Relaxed point defects in Cs2In2Sb3 (P21/c)

Each is one defect in a periodic cell, named by the atoms that it adds and removes. Nearby atoms may have rearranged, and its site needn't be the most stable one. Unless it was free, the lattice is the bulk crystal's, which may come from another functional.

One interstitial N atom (Cs32In32NSb48, charge +1), loosely relaxed in r2SCAN+rVV10:
113
Lattice="0 -15.1823 0 -15.9114 0 0.0306 0.2093 0 -18.0056" pbc="T T T"
Cs -9.922 -15.086 -17.906
Cs -10.019 -7.399 -17.911
Cs -13.279 -3.516 -17.689
Cs -13.295 -11.106 -17.645
Cs -14.813 -7.168 -16.276
Cs -14.801 -14.823 -16.242
Sb -5.191 -10.938 -16.185
N -4.34 -5.698 -16.19
Sb -4.764 -3.584 -16.208
Cs -9.023 -11.131 -16.115
Cs -8.889 -3.612 -16.066
Sb -2.526 -6.774 -16.039
Sb -2.555 -14.692 -15.932
Sb -0.317 -10.832 -15.096
Sb -0.115 -3.474 -14.958
Sb -7.223 -15.072 -14.877
In -2.907 -9.485 -14.938
Sb -11.627 -13.659 -14.814
In -4.872 -13.402 -14.776
Sb -11.829 -8.801 -14.817
In -2.603 -2.106 -14.798
Sb -11.779 -1.336 -14.821
Sb -7.634 -7.403 -14.749
Sb -11.767 -5.933 -14.712
In -5.398 -5.851 -14.277
In -1.302 -13.227 -13.773
In -6.367 -9.852 -13.807
In -6.198 -2.384 -13.784
In -1.295 -5.75 -13.639
In -14.276 -9.525 -13.342
In -14.209 -1.942 -13.28
In -9.216 -13.713 -13.241
In -9.42 -5.979 -13.036
Sb -3.936 -9.705 -12.268
In -10.703 -9.617 -12.28
In -10.649 -2.034 -12.254
In -12.774 -13.507 -12.192
Sb -3.746 -12.576 -12.247
Sb -8.275 -11.192 -12.187
Sb -3.822 -2.247 -12.198
Sb -15.358 -14.767 -12.055
In -12.894 -5.902 -12.079
Sb -3.716 -5.117 -12.111
Sb -8.201 -3.563 -12.11
Sb -15.413 -7.269 -11.94
Sb -13.024 -10.902 -11.14
Sb -12.969 -3.274 -11.038
Cs -6.574 -14.948 -10.942
Sb -10.427 -14.765 -10.864
Cs -0.768 -10.933 -10.761
Cs -6.758 -7.428 -10.798
Sb -10.566 -7.217 -10.754
Cs -0.695 -3.376 -10.709
Cs -2.281 -14.855 -9.382
Cs -2.316 -7.35 -9.274
Cs -5.637 -11.259 -9.134
Cs -5.614 -3.649 -9.083
Cs -10.115 -11.517 -8.87
Cs -10.049 -3.963 -8.834
Cs -13.362 -0.23 -8.665
Cs -13.438 -7.896 -8.573
Cs -14.956 -11.785 -7.212
Sb -5.237 -8.025 -7.16
Cs -14.94 -4.198 -7.181
Sb -5.208 -0.404 -7.208
Cs -9.043 -0.212 -7.096
Cs -9.085 -7.848 -7.041
Sb -2.71 -11.874 -6.934
Sb -2.694 -4.307 -6.92
Sb -0.345 -7.935 -5.984
Sb -0.307 -0.316 -6.049
In -2.846 -1.669 -5.92
In -5.033 -13.157 -5.752
Sb -7.49 -11.664 -5.838
Sb -11.93 -10.129 -5.793
In -2.887 -9.28 -5.838
Sb -11.791 -5.379 -5.757
Sb -7.465 -4.086 -5.83
Sb -11.909 -2.511 -5.827
Sb -11.817 -12.994 -5.749
In -5.017 -5.584 -5.735
In -6.4 -1.592 -4.88
In -6.432 -9.188 -4.832
In -1.453 -13.204 -4.709
In -1.448 -5.62 -4.67
In -14.373 -9.424 -4.31
In -14.346 -1.794 -4.341
In -9.401 -12.989 -4.156
In -9.391 -5.391 -4.149
In -10.767 -1.764 -3.287
Sb -3.976 -1.592 -3.298
Sb -3.887 -13.909 -3.212
In -10.794 -9.374 -3.247
Sb -4.032 -9.195 -3.22
Sb -3.895 -6.334 -3.182
Sb -8.311 -0.28 -3.184
In -12.958 -13.071 -3.13
Sb -8.349 -7.87 -3.148
In -12.92 -5.472 -3.138
Sb -15.505 -11.728 -2.991
Sb -15.454 -4.114 -3.032
Sb -13.122 -8.086 -2.085
Sb -13.09 -0.507 -2.086
Cs -6.721 -4.039 -1.953
Cs -6.773 -11.607 -1.917
Sb -10.599 -11.821 -1.825
Cs -0.859 -8.023 -1.795
Sb -10.568 -4.188 -1.828
Cs -0.832 -0.35 -1.823
Cs -2.325 -4.014 -0.551
Cs -2.467 -11.677 -0.372
Cs -5.661 -0.244 -0.186
Cs -5.778 -7.676 -0.045

One interstitial N atom (Cs32In32NSb48, charge -2, atomic moments summing to 0.5 μB), loosely relaxed in r2SCAN+rVV10:
113
Lattice="0 -15.1823 0 -15.9114 0 0.0306 0.2093 0 -18.0056" pbc="T T T"
Cs -9.797 -7.22 -17.859
Cs -10.001 -14.984 -17.838
Cs -13.264 -11.068 -17.607
Cs -13.296 -3.478 -17.608
N -7.232 -5.505 -16.652
Sb -5.674 -4.038 -16.292
Cs -14.862 -14.787 -16.169
Sb -5.05 -10.96 -16.18
Cs -14.769 -7.163 -16.246
Cs -8.89 -11.079 -16.069
Cs -9.209 -3.39 -16.139
Sb -2.563 -14.717 -15.899
Sb -2.45 -7.172 -15.858
Sb -7.373 -6.967 -15.097
In -2.944 -2.332 -15.117
Sb -0.145 -11.124 -14.959
Sb -0.157 -3.411 -14.99
Sb -7.356 -14.93 -14.861
In -4.901 -13.423 -14.773
In -2.683 -9.783 -14.816
Sb -11.766 -8.823 -14.822
Sb -11.856 -1.166 -14.764
Sb -11.708 -13.49 -14.711
Sb -11.705 -5.956 -14.729
In -4.707 -5.997 -14.528
In -6.33 -2.363 -13.998
In -6.243 -9.626 -13.919
In -1.347 -13.429 -13.661
In -1.206 -5.729 -13.67
In -14.211 -9.544 -13.328
In -14.239 -1.974 -13.277
In -9.257 -13.554 -13.163
In -9.261 -5.9 -13.182
Sb -3.931 -2.224 -12.358
In -10.622 -9.595 -12.283
Sb -3.785 -12.711 -12.192
Sb -8.167 -11.075 -12.208
Sb -3.843 -9.848 -12.208
Sb -8.274 -3.429 -12.152
In -10.713 -1.954 -12.228
In -12.827 -13.449 -12.081
In -12.794 -5.895 -12.094
Sb -3.616 -5.07 -12.081
Sb -15.322 -7.263 -11.953
Sb -15.348 -14.835 -11.928
Sb -12.957 -10.823 -11.058
Cs -6.639 -15.065 -11.004
Cs -6.592 -7.345 -11.017
Sb -12.996 -3.284 -11.019
Sb -10.459 -14.704 -10.801
Cs -0.691 -11.066 -10.828
Sb -10.408 -7.159 -10.847
Cs -0.756 -3.248 -10.801
Cs -2.367 -14.931 -9.387
Cs -2.261 -7.388 -9.369
Cs -5.632 -11.289 -9.15
Cs -5.645 -3.663 -9.177
Cs -10.033 -11.483 -8.898
Cs -10.067 -3.943 -8.888
Cs -13.362 -7.824 -8.649
Cs -13.386 -0.236 -8.643
Cs -14.996 -4.158 -7.263
Cs -14.971 -11.758 -7.195
Sb -5.224 -8.02 -7.195
Cs -9.052 -7.793 -7.105
Sb -5.257 -0.442 -7.144
Cs -9.066 -0.222 -7.075
Sb -2.717 -11.907 -6.884
Sb -2.729 -4.302 -6.939
Sb -0.322 -7.917 -6.017
Sb -0.359 -0.323 -6.017
In -2.872 -9.272 -5.864
In -2.895 -1.692 -5.863
Sb -11.803 -12.95 -5.755
Sb -7.469 -11.679 -5.815
Sb -11.922 -10.084 -5.804
Sb -11.861 -5.372 -5.791
Sb -7.51 -4.083 -5.829
Sb -11.97 -2.502 -5.836
In -5.03 -13.196 -5.697
In -5.054 -5.579 -5.75
In -6.414 -9.188 -4.853
In -6.443 -1.63 -4.793
In -1.47 -5.614 -4.701
In -1.466 -13.223 -4.637
In -14.362 -9.382 -4.292
In -14.407 -1.806 -4.312
In -9.461 -5.391 -4.176
In -9.397 -12.978 -4.136
In -10.82 -1.739 -3.294
In -10.786 -9.341 -3.248
Sb -4.006 -9.18 -3.244
Sb -8.344 -7.859 -3.194
Sb -3.901 -6.313 -3.204
In -13.007 -5.449 -3.161
Sb -4.014 -1.661 -3.229
Sb -3.907 -13.971 -3.138
In -12.955 -13.041 -3.132
Sb -8.353 -0.279 -3.127
Sb -15.497 -11.696 -2.978
Sb -15.549 -4.111 -2.985
Sb -13.093 -8.054 -2.062
Sb -13.131 -0.476 -2.087
Cs -6.721 -11.651 -1.865
Sb -10.689 -4.175 -1.885
Sb -10.596 -11.785 -1.824
Cs -0.866 -7.958 -1.756
Cs -6.921 -4.267 -1.818
Cs -0.893 -0.451 -1.685
Cs -2.386 -11.707 -0.314
Cs -2.536 -4.143 -0.251
Cs -5.687 -7.701 -0.062
Cs -5.666 -0.513 0.007

One interstitial N atom (Cs32In32NSb48, atomic moments summing to 0.6 μB), loosely relaxed in r2SCAN+rVV10:
113
Lattice="0 -15.1823 0 -15.9114 0 0.0306 0.2093 0 -18.0056" pbc="T T T"
Cs -9.932 -15.012 -17.879
Cs -9.969 -7.423 -17.874
Cs -13.278 -3.499 -17.68
Cs -13.275 -11.097 -17.64
N -3.848 -2.724 -16.608
Sb -5.574 -3.701 -16.26
Cs -14.819 -14.757 -16.214
Cs -14.846 -7.226 -16.222
Cs -8.925 -11.15 -16.075
Sb -5.099 -10.946 -16.141
Cs -9.199 -3.525 -16.057
Sb -2.507 -14.542 -15.891
Sb -2.596 -7.083 -15.909
Sb -0.183 -11.015 -14.976
Sb -0.121 -3.46 -15.009
In -2.602 -2.022 -14.97
Sb -7.317 -14.942 -14.862
In -2.743 -9.7 -14.837
Sb -11.805 -8.873 -14.795
Sb -7.416 -7.365 -14.807
Sb -11.83 -1.234 -14.792
Sb -11.684 -13.557 -14.743
In -4.889 -13.401 -14.721
Sb -11.721 -6.013 -14.729
In -4.926 -5.991 -14.61
In -6.301 -9.82 -13.802
In -6.389 -2.309 -13.844
In -1.292 -5.748 -13.696
In -1.285 -13.307 -13.629
In -14.241 -9.539 -13.28
In -14.247 -1.951 -13.29
In -9.254 -13.619 -13.184
In -9.308 -6.011 -13.131
Sb -3.906 -2.228 -12.438
Sb -3.754 -12.63 -12.166
Sb -3.886 -9.766 -12.215
In -10.669 -9.624 -12.245
Sb -3.723 -5.073 -12.188
In -10.71 -2 -12.235
In -12.804 -13.481 -12.111
Sb -8.22 -11.142 -12.143
In -12.832 -5.905 -12.099
Sb -8.283 -3.53 -12.121
Sb -15.376 -7.237 -11.96
Sb -15.345 -14.824 -11.948
Cs -6.602 -14.956 -10.958
Sb -12.994 -10.875 -11.047
Sb -13.02 -3.286 -11.049
Cs -6.647 -7.352 -10.881
Sb -10.443 -14.742 -10.825
Sb -10.482 -7.189 -10.803
Cs -0.778 -3.327 -10.774
Cs -0.742 -10.938 -10.73
Cs -2.301 -14.868 -9.378
Cs -2.304 -7.305 -9.337
Cs -5.604 -3.59 -9.171
Cs -5.621 -11.259 -9.104
Cs -10.055 -11.508 -8.849
Cs -10.095 -3.938 -8.849
Cs -13.399 -7.847 -8.614
Cs -13.352 -0.24 -8.626
Cs -14.938 -11.772 -7.195
Sb -5.224 -8.015 -7.169
Cs -14.948 -4.154 -7.228
Sb -5.216 -0.373 -7.211
Cs -9.052 -7.809 -7.072
Cs -9.055 -0.208 -7.082
Sb -2.696 -4.278 -6.962
Sb -2.687 -11.872 -6.898
Sb -0.325 -7.899 -6.016
Sb -0.307 -0.301 -6.033
In -2.864 -9.254 -5.859
Sb -7.472 -4.058 -5.88
In -2.853 -1.651 -5.929
Sb -7.461 -11.658 -5.814
Sb -11.919 -10.089 -5.799
In -5.021 -5.556 -5.773
Sb -11.818 -5.368 -5.77
Sb -11.915 -2.499 -5.816
In -5.006 -13.15 -5.719
Sb -11.79 -12.954 -5.739
In -6.398 -1.576 -4.888
In -6.417 -9.173 -4.826
In -1.431 -13.203 -4.663
In -1.447 -5.58 -4.709
In -14.366 -9.381 -4.312
In -14.356 -1.786 -4.326
In -9.4 -5.368 -4.19
In -9.378 -12.976 -4.138
In -10.779 -9.34 -3.257
In -10.773 -1.749 -3.269
Sb -3.97 -1.617 -3.313
Sb -3.866 -13.935 -3.179
Sb -4.003 -9.156 -3.238
Sb -8.338 -7.834 -3.168
Sb -3.89 -6.29 -3.217
Sb -8.303 -0.276 -3.161
In -12.931 -13.038 -3.12
In -12.943 -5.457 -3.146
Sb -15.479 -11.691 -2.983
Sb -15.48 -4.099 -3.02
Sb -13.104 -8.068 -2.074
Sb -13.097 -0.475 -2.081
Cs -6.757 -3.994 -2.024
Cs -6.706 -11.678 -1.891
Sb -10.587 -4.199 -1.852
Sb -10.569 -11.777 -1.819
Cs -0.846 -7.922 -1.803
Cs -0.87 -0.429 -1.733
Cs -2.417 -11.593 -0.375
Cs -2.372 -4.15 -0.38
Cs -5.751 -7.69 -0.126
Cs -5.526 -0.399 -0.055

One interstitial P atom (Cs32In32PSb48, charge -3), loosely relaxed in r2SCAN+rVV10:
113
Lattice="0 -15.1823 0 -15.9114 0 0.0306 0.2093 0 -18.0056" pbc="T T T"
Cs -9.947 -14.782 -17.852
Cs -13.262 -11.358 -17.73
Cs -10.092 -7.267 -17.684
Cs -13.141 -3.72 -17.604
Cs -15.142 -7.974 -16.601
Cs -8.639 -3.012 -16.525
Cs -14.815 -14.927 -16.161
Sb -4.984 -3.394 -16.15
Cs -9.015 -11.054 -16.066
Sb -5.154 -11.003 -16.148
Sb -2.557 -14.723 -15.905
Sb -2.627 -7.13 -15.894
P -10.798 -4.859 -15.111
Sb -0.265 -11.178 -14.963
Sb -0.124 -3.563 -15.003
In -2.787 -9.763 -14.859
In -2.633 -2.171 -14.851
Sb -7.318 -14.897 -14.8
Sb -12.011 -9.089 -14.805
Sb -7.357 -7.321 -14.799
Sb -11.689 -1.313 -14.843
Sb -11.698 -13.562 -14.736
In -4.876 -13.43 -14.717
Sb -12.739 -6.273 -14.741
In -4.92 -5.834 -14.702
In -6.324 -9.804 -13.788
In -6.207 -2.197 -13.821
In -1.267 -5.869 -13.682
In -1.338 -13.452 -13.632
In -9.281 -5.741 -13.281
In -14.129 -2.066 -13.348
In -14.35 -9.701 -13.233
In -9.293 -13.598 -13.141
In -10.752 -9.6 -12.255
In -10.579 -2.115 -12.314
Sb -3.882 -9.837 -12.221
Sb -3.728 -5.071 -12.184
Sb -3.781 -2.193 -12.234
In -12.812 -13.533 -12.114
Sb -3.779 -12.71 -12.146
Sb -8.291 -11.101 -12.111
Sb -15.344 -14.951 -12.024
In -12.994 -6.045 -11.974
Sb -8.052 -3.448 -12.032
Sb -15.531 -7.443 -11.846
Sb -12.928 -3.36 -11.092
Sb -13.03 -10.941 -10.986
Sb -10.493 -7.065 -10.988
Cs -6.632 -14.974 -10.9
Cs -6.693 -7.278 -10.945
Sb -10.472 -14.844 -10.834
Cs -0.645 -3.521 -10.775
Cs -0.774 -11.065 -10.612
Cs -2.232 -14.927 -9.317
Cs -2.368 -7.289 -9.287
Cs -5.646 -11.207 -9.122
Cs -5.508 -3.606 -9.105
Cs -13.487 -0.334 -8.773
Cs -10.224 -11.725 -8.706
Cs -10.116 -3.865 -8.734
Cs -13.347 -7.863 -8.535
Cs -9.123 -7.88 -7.15
Cs -8.839 -0.27 -7.187
Cs -14.73 -11.874 -7.064
Sb -5.246 -7.984 -7.147
Cs -14.771 -4.033 -7.053
Sb -5.135 -0.39 -7.121
Sb -2.654 -11.834 -6.928
Sb -2.619 -4.227 -6.929
Sb -0.32 -7.86 -6.001
Sb -7.502 -11.673 -5.859
In -2.856 -9.22 -5.867
Sb -11.758 -5.549 -5.86
Sb -7.399 -4.027 -5.857
Sb -0.285 -0.266 -5.932
Sb -11.837 -13.895 -5.768
Sb -11.863 -10.027 -5.827
In -4.959 -5.525 -5.76
Sb -11.862 -1.857 -5.756
In -2.798 -1.633 -5.82
In -4.995 -13.104 -5.739
In -6.501 -9.144 -4.827
In -6.375 -1.567 -4.785
In -1.428 -13.132 -4.661
In -1.391 -5.525 -4.684
In -14.186 -9.303 -4.397
In -9.498 -13.088 -4.269
In -9.429 -5.366 -4.299
In -14.274 -1.651 -4.186
In -10.794 -9.246 -3.34
Sb -4.056 -9.168 -3.264
In -12.87 -5.474 -3.275
Sb -3.874 -13.869 -3.174
In -12.911 -13.106 -3.23
Sb -3.875 -6.288 -3.196
In -10.746 -1.677 -3.15
Sb -3.952 -1.566 -3.206
Sb -8.335 -7.78 -3.108
Sb -8.243 -0.232 -3.058
Sb -15.431 -11.661 -3.046
Sb -15.408 -4.063 -2.997
Cs -0.791 -8.049 -2.091
Sb -10.589 -11.76 -1.97
Cs -6.819 -11.634 -1.987
Sb -13.104 -8.045 -2.028
Cs -6.737 -4.075 -1.979
Sb -10.529 -4.214 -1.925
Sb -13.094 -0.441 -1.841
Cs -0.824 -0.313 -1.75
Cs -2.421 -11.637 -0.372
Cs -2.306 -4.114 -0.364
Cs -5.747 -7.751 -0.117
Cs -5.668 -0.135 -0.102

One interstitial P atom (Cs32In32PSb48, charge -1), loosely relaxed in r2SCAN+rVV10:
113
Lattice="0 -15.1823 0 -15.9114 0 0.0306 0.2093 0 -18.0056" pbc="T T T"
Cs -9.975 -7.495 -17.901
Cs -10.054 -14.938 -17.783
Cs -13.262 -11.135 -17.6
Cs -13.251 -3.504 -17.618
Cs -14.914 -14.841 -16.209
Sb -5.133 -10.959 -16.216
Cs -14.852 -7.222 -16.242
Sb -5.149 -3.391 -16.209
Sb -2.75 -14.713 -16.132
Cs -8.981 -3.501 -16.077
Cs -8.991 -11.214 -16.025
Sb -2.614 -7.111 -15.971
Sb -0.228 -3.525 -15.127
Sb -0.194 -11.058 -15.037
In -2.756 -9.716 -14.904
Sb -7.401 -7.307 -14.87
In -2.76 -2.114 -14.949
Sb -7.447 -14.908 -14.845
In -4.995 -13.412 -14.797
Sb -11.769 -8.831 -14.83
Sb -11.701 -5.965 -14.785
In -4.94 -5.832 -14.785
Sb -11.837 -1.245 -14.754
Sb -11.903 -13.567 -14.467
In -1.504 -13.373 -13.906
In -6.322 -9.777 -13.89
In -6.304 -2.195 -13.866
In -1.349 -5.784 -13.744
In -14.275 -2.068 -13.382
In -14.185 -9.572 -13.333
In -9.287 -5.943 -13.184
In -9.333 -13.588 -13.099
Sb -0.237 -0.205 -12.37
Sb -3.817 -12.65 -12.259
Sb -3.933 -9.783 -12.298
In -10.594 -9.51 -12.267
Sb -3.859 -2.215 -12.312
Sb -8.202 -11.093 -12.174
In -12.838 -5.889 -12.157
Sb -3.792 -5.086 -12.248
Sb -8.223 -3.491 -12.175
In -10.693 -2.006 -12.219
Sb -15.369 -7.26 -12.048
In -12.784 -13.452 -11.717
Sb -13.037 -3.288 -11.075
Sb -12.871 -10.704 -11.047
Cs -6.662 -7.362 -10.959
Cs -6.554 -14.973 -10.949
Cs -0.742 -10.905 -10.94
Sb -10.456 -7.069 -10.838
Sb -10.33 -14.804 -10.706
Cs -0.782 -3.543 -10.7
P -14.996 -13.998 -10.614
Cs -2.312 -7.374 -9.41
Cs -2.219 -14.848 -9.271
Cs -5.579 -11.276 -9.122
Cs -5.593 -3.628 -9.149
Cs -10.037 -11.531 -8.881
Cs -10.073 -3.884 -8.861
Cs -13.393 -7.786 -8.643
Cs -13.122 -0.484 -8.396
Cs -14.881 -11.979 -7.478
Sb -5.221 -8.006 -7.183
Sb -5.19 -0.418 -7.151
Cs -9.06 -7.827 -7.095
Cs -14.926 -4.161 -7.148
Cs -9.019 -0.23 -7.023
Sb -2.653 -11.867 -6.883
Sb -2.688 -4.305 -6.909
Sb -0.323 -7.903 -6.015
Sb -0.285 -0.371 -5.956
In -2.856 -9.25 -5.866
Sb -7.444 -11.687 -5.827
Sb -11.95 -10.127 -5.845
Sb -7.466 -4.066 -5.823
In -2.841 -1.686 -5.846
In -4.972 -13.161 -5.715
Sb -11.795 -12.98 -5.736
In -5.017 -5.571 -5.738
Sb -11.789 -5.443 -5.711
Sb -11.863 -2.594 -5.698
In -6.407 -9.192 -4.857
In -6.4 -1.582 -4.819
In -1.391 -13.219 -4.672
In -1.44 -5.614 -4.661
In -14.391 -9.453 -4.36
In -14.335 -1.845 -4.25
In -9.389 -12.97 -4.143
In -9.374 -5.404 -4.137
In -10.802 -9.368 -3.303
Sb -3.858 -13.917 -3.165
Sb -4 -9.169 -3.248
Sb -8.338 -7.895 -3.176
Sb -3.89 -6.306 -3.18
In -10.767 -1.799 -3.167
Sb -3.993 -1.602 -3.224
In -12.914 -13.064 -3.109
In -12.93 -5.519 -3.089
Sb -8.349 -0.268 -3.138
Sb -15.464 -11.73 -2.966
Sb -15.47 -4.156 -2.945
Sb -13.121 -8.146 -2.088
Sb -13.094 -0.492 -2.03
Cs -6.72 -11.625 -1.922
Cs -6.745 -4.029 -1.92
Sb -10.561 -11.774 -1.816
Cs -0.854 -7.99 -1.782
Sb -10.562 -4.262 -1.781
Cs -0.859 -0.413 -1.764
Cs -2.42 -11.65 -0.371
Cs -2.44 -4.076 -0.384
Cs -5.87 -0.201 -0.168
Cs -5.766 -7.734 -0.142

One interstitial P atom (Cs32In32PSb48, charge +1), loosely relaxed in r2SCAN+rVV10:
113
Lattice="0 -15.1823 0 -15.9114 0 0.0306 0.2093 0 -18.0056" pbc="T T T"
Cs -9.997 -15.052 -17.811
Cs -9.748 -7.647 -17.729
Cs -13.275 -11.18 -17.501
Cs -13.413 -3.202 -17.549
Cs -14.729 -7.07 -16.327
Cs -14.866 -14.773 -16.107
Sb -5.116 -10.987 -16.139
Sb -5.127 -3.381 -16.135
Cs -8.932 -11.234 -15.999
Cs -8.951 -3.567 -15.985
Sb -2.603 -14.674 -15.893
Sb -2.527 -7.133 -15.889
Sb -0.221 -11.08 -14.957
Sb -0.233 -3.453 -14.963
Sb -7.376 -14.922 -14.796
In -2.76 -9.734 -14.82
Sb -11.812 -8.865 -14.786
Sb -7.296 -7.312 -14.768
In -2.775 -2.106 -14.842
Sb -11.697 -13.592 -14.686
In -4.929 -13.424 -14.702
Sb -11.65 -5.999 -14.723
In -4.849 -5.824 -14.718
Sb -11.805 -1.269 -14.747
In -6.297 -9.811 -13.807
In -6.308 -2.213 -13.799
In -1.299 -5.789 -13.659
In -1.353 -13.385 -13.632
In -14.263 -9.555 -13.312
In -14.252 -1.988 -13.271
In -9.285 -13.605 -13.093
In -9.257 -6.019 -13.113
Sb -3.793 -12.684 -12.154
Sb -3.899 -9.823 -12.202
In -10.679 -9.622 -12.24
Sb -3.758 -5.067 -12.169
Sb -3.895 -2.202 -12.216
In -10.689 -2.028 -12.207
In -12.845 -13.513 -12.069
Sb -8.224 -11.116 -12.132
In -12.791 -5.929 -12.108
Sb -8.244 -3.52 -12.133
Sb -15.346 -7.256 -11.962
Sb -15.382 -14.87 -11.94
Sb -13.005 -10.885 -11.062
Sb -13.008 -3.322 -11.041
Cs -6.651 -14.961 -10.888
Cs -6.604 -7.363 -10.9
Sb -10.483 -14.777 -10.769
Cs -0.752 -11.003 -10.777
Sb -10.444 -7.198 -10.785
Cs -0.756 -3.397 -10.79
Cs -2.342 -14.938 -9.358
Cs -2.323 -7.326 -9.409
Cs -5.725 -3.614 -9.161
Cs -5.642 -11.288 -9.092
Cs -10.073 -11.546 -8.878
Cs -10.119 -3.96 -8.854
Cs -13.38 -7.881 -8.662
Cs -13.4 -0.3 -8.602
Cs -15.02 -4.175 -7.254
Cs -14.924 -11.772 -7.238
Sb -5.215 -8.042 -7.183
Cs -9.007 -7.824 -7.1
Sb -5.262 -0.407 -7.135
Sb -2.836 -4.241 -7.026
Cs -9.108 -0.271 -7.036
Sb -2.69 -11.895 -6.906
Sb -0.343 -7.861 -6.081
Sb -0.357 -0.255 -6.004
In -2.859 -9.273 -5.886
In -2.891 -1.651 -5.866
Sb -7.497 -11.73 -5.788
Sb -11.844 -10.095 -5.809
In -5.107 -5.588 -5.765
Sb -7.537 -4.06 -5.819
In -5.007 -13.16 -5.699
Sb -11.804 -12.96 -5.72
Sb -11.832 -5.451 -5.707
Sb -11.992 -2.586 -5.709
In -6.387 -9.252 -4.86
In -1.651 -5.61 -4.831
In -6.421 -1.592 -4.8
In -1.428 -13.122 -4.628
In -14.309 -9.292 -4.437
In -14.47 -1.778 -4.313
In -9.402 -13.055 -4.081
In -9.391 -5.446 -4.137
In -13.561 -5.523 -3.508
In -10.615 -9.441 -3.291
Sb -3.978 -9.211 -3.256
Sb -8.247 -7.883 -3.154
Sb -3.951 -6.349 -3.212
In -10.87 -1.875 -3.163
Sb -3.979 -1.565 -3.222
Sb -3.873 -13.874 -3.142
In -12.936 -13.016 -3.104
Sb -15.861 -4.039 -3.109
Sb -8.394 -0.385 -3.093
Sb -15.416 -11.559 -2.962
Sb -13.172 -0.474 -2.086
Sb -12.887 -8.169 -1.985
Cs -6.74 -11.606 -1.871
Cs -6.615 -4.041 -1.897
Sb -10.574 -11.825 -1.766
Cs -0.812 -7.907 -1.847
Sb -10.31 -4.329 -1.671
Cs -0.9 -0.339 -1.644
P -12.424 -5.737 -1.236
Cs -2.387 -11.6 -0.316
Cs -2.468 -4.126 -0.262
Cs -5.674 -7.75 -0.069
Cs -5.74 -0.148 -0.084

One interstitial P atom (Cs32In32PSb48, charge -2, atomic moments summing to 0.5 μB), relaxed in r2SCAN+rVV10:
113
Lattice="0 -15.1823 0 -15.9114 0 0.0306 0.2093 0 -18.0056" pbc="T T T"
Cs -9.998 -7.444 -17.906
Cs -10.042 -14.893 -17.839
Cs -13.273 -11.048 -17.609
Cs -13.276 -3.491 -17.617
P -7.429 -5.563 -16.885
Sb -5.51 -3.819 -16.308
Cs -14.871 -14.775 -16.184
Cs -14.797 -7.176 -16.196
Sb -5.051 -11.021 -16.128
Cs -9.289 -3.067 -16.063
Cs -8.891 -11.078 -16.027
Sb -2.539 -14.711 -15.892
Sb -2.497 -7.169 -15.866
In -2.861 -2.309 -15.096
Sb -0.114 -3.427 -14.973
Sb -0.139 -11.105 -14.94
Sb -7.389 -7.254 -14.909
Sb -7.367 -14.891 -14.849
In -2.689 -9.783 -14.8
Sb -11.773 -8.84 -14.781
In -4.868 -13.467 -14.721
Sb -11.74 -13.437 -14.673
Sb -11.681 -5.967 -14.748
Sb -11.934 -1.104 -14.73
In -4.804 -5.966 -14.625
In -6.313 -2.293 -13.98
In -6.208 -9.781 -13.813
In -1.329 -13.419 -13.656
In -1.257 -5.724 -13.681
In -14.216 -9.543 -13.286
In -9.274 -5.919 -13.188
In -14.264 -1.958 -13.229
In -9.287 -13.56 -13.138
Sb -3.917 -2.197 -12.355
Sb -3.75 -12.735 -12.152
Sb -3.804 -9.87 -12.171
In -10.625 -9.578 -12.238
Sb -8.264 -3.443 -12.198
In -10.722 -1.966 -12.241
Sb -8.193 -11.104 -12.146
In -12.807 -5.893 -12.119
Sb -3.683 -5.059 -12.148
In -12.837 -13.444 -12.036
Sb -15.346 -7.242 -11.959
Sb -15.363 -14.82 -11.892
Cs -6.639 -15.044 -10.988
Sb -12.956 -10.815 -11.012
Cs -6.611 -7.363 -11.008
Sb -12.987 -3.296 -11.008
Sb -10.467 -14.735 -10.784
Cs -0.684 -11.08 -10.785
Sb -10.43 -7.132 -10.824
Cs -0.778 -3.313 -10.808
Cs -2.358 -14.972 -9.368
Cs -2.29 -7.348 -9.403
Cs -5.632 -3.658 -9.182
Cs -5.624 -11.289 -9.129
Cs -10.041 -11.522 -8.869
Cs -10.036 -3.914 -8.889
Cs -13.366 -7.802 -8.653
Cs -13.389 -0.261 -8.624
Cs -14.969 -4.153 -7.257
Cs -14.95 -11.788 -7.216
Sb -5.234 -8.011 -7.223
Cs -9.066 -7.801 -7.109
Sb -5.258 -0.437 -7.144
Cs -9.06 -0.22 -7.059
Sb -2.706 -11.921 -6.915
Sb -2.72 -4.29 -6.947
Sb -0.323 -7.917 -6.065
Sb -0.346 -0.324 -6.006
In -2.867 -9.272 -5.938
In -2.889 -1.684 -5.863
Sb -7.465 -11.684 -5.82
Sb -11.936 -10.105 -5.831
In -5.036 -5.579 -5.758
Sb -11.833 -5.358 -5.79
Sb -7.486 -4.072 -5.839
Sb -11.941 -2.492 -5.826
In -5.019 -13.188 -5.706
Sb -11.808 -12.97 -5.746
In -6.418 -9.18 -4.876
In -6.439 -1.611 -4.793
In -1.454 -5.622 -4.72
In -1.456 -13.213 -4.649
In -14.381 -9.391 -4.339
In -14.388 -1.808 -4.314
In -9.431 -5.384 -4.171
In -9.398 -12.977 -4.135
In -10.793 -9.331 -3.298
Sb -3.971 -9.208 -3.317
In -10.814 -1.764 -3.261
Sb -8.339 -7.865 -3.197
Sb -3.874 -6.337 -3.221
In -12.982 -5.43 -3.162
Sb -4.007 -1.635 -3.231
Sb -3.893 -13.945 -3.146
In -12.949 -13.035 -3.12
Sb -8.36 -0.274 -3.116
Sb -15.496 -11.692 -2.986
Sb -15.54 -4.113 -2.998
Sb -13.118 -8.06 -2.124
Sb -13.132 -0.474 -2.08
Cs -6.72 -11.638 -1.888
Sb -10.653 -4.204 -1.855
Cs -6.818 -4.192 -1.942
Sb -10.592 -11.752 -1.832
Cs -0.854 -7.962 -1.762
Cs -0.883 -0.442 -1.701
Cs -2.378 -11.693 -0.304
Cs -2.504 -4.14 -0.265
Cs -5.581 -7.952 -0.155
Cs -5.665 -0.384 -0.023
